Relaxed structures: In0.4375Ga0.5625As/In0.4375Al0.4375Ga0.125As on In0.375Al0.625As(001)

Each layer is strained to the substrate's lattice, and an alloy is one quasirandom cell.

Bulk In0.4375Al0.4375Ga0.125As, strained in its (001) plane (7 Al, 16 As, 2 Ga and 7 In atoms), relaxed in r2SCAN+rVV10:
32
Lattice="8.235 0 0 0 8.235 0 0 0 11.7237" pbc="T T T"
Al 4.085 4.146 0.676
Al 0.035 4.15 0.675
In 0.034 8.196 0.683
Al 4.079 8.198 0.689
As 6.178 4.116 1.966
As 6.077 0 2.106
As 2.059 4.23 2.085
As 2.156 8.128 2.223
In 2.074 2.11 3.635
In 6.163 2.112 3.636
Al 2.073 6.126 3.639
In 6.161 6.123 3.637
As 0.106 6.081 5.106
As 4.007 6.062 5.129
As 0.001 2.155 5.218
As 4.119 2.159 5.241
Al 4.092 4.145 6.641
Ga 0.039 4.152 6.642
In 0.036 8.204 6.647
In 4.081 8.198 6.648
As 6.169 4.232 7.979
As 2.079 4.126 8.089
As 6.176 8.133 8.177
As 2.058 0.006 8.285
In 6.153 2.117 9.55
Al 6.16 6.127 9.544
Ga 2.073 2.113 9.561
Al 2.073 6.135 9.554
As 8.234 6.062 10.879
As 0.101 2.162 10.994
As 4.116 6.16 10.966
As 4.008 2.066 11.079

A superlattice of the two layers (11 Al, 48 As, 16 Ga and 21 In atoms), relaxed in r2SCAN:
96
Lattice="8.235 0 0 0 8.235 0 0 0 35.1609" pbc="T T T"
Ga 4.113 4.148 0.79
In 8.221 4.155 0.769
Ga 4.114 8.195 0.811
In 8.224 8.193 0.771
As 2.151 4.202 2.231
As 6.068 4.132 2.269
As 2.137 8.144 2.259
As 6.085 8.219 2.298
In 2.098 2.071 3.729
Ga 6.117 2.075 3.663
Ga 2.107 6.158 3.685
Ga 6.125 6.16 3.676
As 8.228 6.094 4.992
As 8.105 2.151 5.1
As 4.123 6.174 5.122
As 4.235 2.053 5.23
Ga 4.149 4.148 6.54
Ga 8.185 4.16 6.515
Ga 4.16 8.196 6.549
In 8.193 8.205 6.544
As 2.059 4.118 7.845
As 2.166 0.004 7.94
As 6.157 4.224 7.971
As 6.067 8.133 8.065
In 2.129 2.087 9.496
In 6.122 2.085 9.501
In 2.116 6.152 9.49
Ga 6.121 6.156 9.494
As 8.128 6.17 10.867
As 0.008 2.062 10.986
As 4.229 6.156 11.071
As 4.127 2.068 11.192
Ga 4.163 4.149 12.519
In 8.19 4.155 12.511
Ga 4.164 8.195 12.513
In 8.193 8.195 12.497
As 2.164 4.232 13.91
As 2.155 8.119 13.914
As 6.084 0.004 14.058
As 6.068 4.113 14.055
In 2.113 2.062 15.361
Ga 2.12 6.171 15.389
Ga 6.119 6.172 15.423
Ga 6.111 2.063 15.455
As 0.011 6.096 16.698
As 8.166 2.138 16.802
As 4.11 6.189 16.872
As 4.173 2.041 16.975
Al 0.003 4.149 18.196
Al 4.115 4.145 18.258
In 0.008 8.2 18.261
Al 4.114 8.203 18.321
As 6.192 4.149 19.559
As 2.044 4.21 19.609
As 6.093 8.222 19.74
As 2.144 8.144 19.789
In 2.069 2.119 21.209
In 6.172 2.13 21.216
Al 2.068 6.116 21.178
In 6.17 6.12 21.261
As 0.129 6.078 22.687
As 3.987 6.056 22.7
As 0.006 2.159 22.799
As 4.118 2.163 22.814
Al 4.089 4.144 24.218
Ga 0.047 4.152 24.22
In 0.043 8.204 24.222
In 4.078 8.195 24.222
As 6.173 4.235 25.547
As 2.078 4.127 25.664
As 6.181 8.131 25.753
As 2.057 0.006 25.868
Ga 2.068 2.121 27.136
In 6.164 2.123 27.124
Al 2.069 6.13 27.131
Al 6.17 6.122 27.12
As 0.003 6.048 28.473
As 4.118 6.146 28.521
As 4.009 2.079 28.635
As 0.107 2.173 28.586
Al 4.08 8.198 29.929
Al 0.045 4.149 30.021
Al 4.086 4.146 29.975
In 0.046 8.196 29.982
As 6.055 0.011 31.343
As 6.16 4.105 31.288
As 2.093 4.234 31.432
As 2.195 8.119 31.487
In 2.124 2.07 32.934
In 6.102 2.073 32.932
In 6.113 6.162 32.893
Al 2.124 6.164 32.963
As 0.076 6.177 34.289
As 8.228 2.054 34.41
As 4.05 6.168 34.519
As 4.112 2.057 34.637
